Relaxed structures: Al0.1875Ga0.8125N/In0.0625Al0.125Ga0.8125N on Al0.1875Ga0.8125N(0001)

Each layer is strained to the substrate's lattice, and an alloy is one quasirandom cell.

A superlattice of the two layers (Al10Ga37InN48), relaxed in r2SCAN:
96
Lattice="6.334 0 0 -3.167 5.4854 0 0 0 31.0906" pbc="T T T"
N 0.001 3.613 0.587
N 3.167 3.615 0.642
N 1.583 0.954 0.669
N 4.75 0.954 0.665
Al -0.001 1.833 1.248
Al 3.167 1.829 1.262
Ga -1.579 4.564 1.256
Ga 1.579 4.565 1.256
N -0.002 1.832 3.139
N 3.166 1.869 3.162
N -1.617 4.549 3.213
N 1.614 4.549 3.213
Ga 1.582 0.92 3.812
Ga 4.749 0.92 3.813
Al 3.166 3.65 3.816
Ga -0.001 3.651 3.829
N 3.165 3.654 5.719
N 1.581 0.915 5.768
N 4.749 0.915 5.769
N -0.002 3.654 5.782
Ga -0.002 1.825 6.421
Ga 3.165 1.833 6.408
Ga -1.593 4.569 6.409
Ga 1.589 4.569 6.409
N -0.002 1.825 8.374
N 3.164 1.828 8.363
N -1.589 4.573 8.371
N 1.584 4.573 8.37
Ga 1.584 0.916 9.025
Ga 4.746 0.916 9.025
Ga -0.002 3.656 9.013
Ga 3.165 3.653 9.018
N 1.585 0.953 10.994
N 4.745 0.952 10.993
N -0.002 3.619 10.971
N 3.164 3.614 10.971
Al -0.003 1.826 11.579
Al 3.165 1.828 11.598
Ga -1.587 4.569 11.599
Ga 1.582 4.57 11.599
N -0.004 1.827 13.467
N 3.166 1.867 13.501
N -1.619 4.55 13.555
N 1.615 4.551 13.555
Ga 1.577 0.921 14.152
Ga 4.752 0.92 14.158
Ga -0.001 3.645 14.164
Al 3.164 3.65 14.153
N 3.164 3.656 16.049
N 1.544 0.936 16.108
N 4.787 0.934 16.12
N 0 3.613 16.118
Al 0.002 1.828 16.739
Ga 3.162 1.831 16.724
Ga -1.588 4.571 16.726
Ga 1.585 4.566 16.742
N 0.008 1.864 18.636
N 3.161 1.827 18.669
N -1.551 4.559 18.683
N 1.552 4.551 18.715
Ga 1.578 0.917 19.324
Ga 4.758 0.933 19.302
Al -0.014 3.643 19.292
Ga 3.182 3.651 19.316
N 4.754 1.021 21.242
N -0.091 3.602 21.176
N 1.585 0.916 21.302
N 3.259 3.606 21.254
Ga -0.004 1.843 21.939
Ga -1.571 4.56 21.94
Ga 3.177 1.831 21.953
In 1.571 4.568 21.987
N 0.002 1.836 23.916
N 3.174 1.829 23.935
N -1.573 4.57 23.925
N 1.584 4.574 24.105
Ga 1.583 0.917 24.587
Ga 4.761 0.938 24.633
Ga -0.013 3.645 24.638
Ga 3.19 3.651 24.622
N 1.546 0.935 26.565
N 4.792 0.945 26.593
N -0.007 3.613 26.592
N 3.18 3.657 26.574
Al 0.005 1.831 27.215
Ga 3.166 1.825 27.204
Ga -1.578 4.578 27.221
Ga 1.583 4.573 27.2
N 3.166 1.825 29.148
N 0.004 1.868 29.117
N -1.547 4.558 29.18
N 1.549 4.555 29.168
Ga 1.579 0.922 29.799
Ga 4.758 0.92 29.789
Al 0.003 3.649 29.776
Ga 3.166 3.657 29.787

A superlattice of the two layers (Al7Ga39In2N48), relaxed in r2SCAN:
96
Lattice="6.334 0 0 -3.167 5.4854 0 0 0 31.0906" pbc="T T T"
N 0 1.834 0.604
N 3.172 1.872 0.631
N -1.614 4.545 0.625
N 1.62 4.549 0.8
Ga 1.586 0.912 1.251
Ga 4.753 0.932 1.297
Ga -0.014 3.65 1.305
Al 3.185 3.649 1.297
N 1.588 0.911 3.209
N 4.757 0.921 3.239
N -0.004 3.65 3.247
N 3.185 3.649 3.187
Ga 1.598 4.565 3.849
Ga 0.009 1.822 3.878
Ga 3.169 1.829 3.865
Ga -1.584 4.571 3.873
N 0.006 1.822 5.821
N 3.168 1.824 5.809
N -1.583 4.574 5.821
N 1.59 4.571 5.807
Ga 1.589 0.915 6.47
Ga 4.751 0.913 6.461
Ga 0.005 3.655 6.451
Ga 3.168 3.651 6.453
N 1.588 0.951 8.426
N 4.749 0.951 8.42
N 0.002 3.617 8.399
N 3.168 3.612 8.394
Al 0 1.824 9.004
Al 3.169 1.827 9.017
Ga -1.585 4.566 9.018
Ga 1.587 4.567 9.018
N -0.002 1.827 10.886
N 3.168 1.869 10.91
N -1.619 4.548 10.962
N 1.619 4.549 10.963
Ga 1.583 0.919 11.551
Ga 4.75 0.918 11.559
Ga 0 3.649 11.564
Al 3.166 3.649 11.563
N 1.58 0.914 13.494
N 4.751 0.913 13.507
N 0 3.654 13.504
N 3.163 3.656 13.455
Ga 0.002 1.827 14.146
Ga 3.162 1.832 14.128
Ga -1.59 4.57 14.13
Ga 1.586 4.565 14.145
N 3.157 1.827 16.066
N 0.005 1.863 16.089
N 1.549 4.55 16.112
N -1.554 4.559 16.081
Ga 1.581 0.912 16.729
Ga 4.748 0.929 16.705
Al -0.018 3.65 16.696
Ga 3.179 3.651 16.711
N 4.746 1.021 18.634
N -0.095 3.607 18.57
N 3.255 3.606 18.642
N 1.582 0.916 18.695
Ga -0.01 1.843 19.319
Ga 3.172 1.833 19.341
Ga -1.577 4.561 19.326
In 1.568 4.568 19.373
N -0.004 1.838 21.287
N 3.17 1.831 21.311
N -1.579 4.571 21.299
N 1.578 4.576 21.481
Ga 1.577 0.919 21.951
Ga 4.756 0.94 22.005
Ga -0.018 3.646 22.007
Ga 3.184 3.654 21.993
N 1.542 0.937 23.913
N 3.174 3.658 23.935
N 4.787 0.945 23.957
N -0.01 3.613 23.951
Al 0.004 1.83 24.565
Ga 3.158 1.825 24.554
Ga -1.581 4.583 24.565
Ga 1.579 4.572 24.561
N 3.156 1.823 26.488
N 0.01 1.865 26.455
N -1.549 4.565 26.507
N 1.547 4.553 26.527
Ga 1.577 0.918 27.146
Ga 4.757 0.933 27.111
Al -0.015 3.644 27.105
Ga 3.179 3.653 27.116
N 4.75 1.021 29.043
N -0.094 3.602 28.981
N 3.256 3.606 29.041
N 1.583 0.914 29.111
Ga -0.008 1.841 29.734
Ga 3.174 1.837 29.749
Ga -1.579 4.556 29.735
In 1.572 4.565 29.776
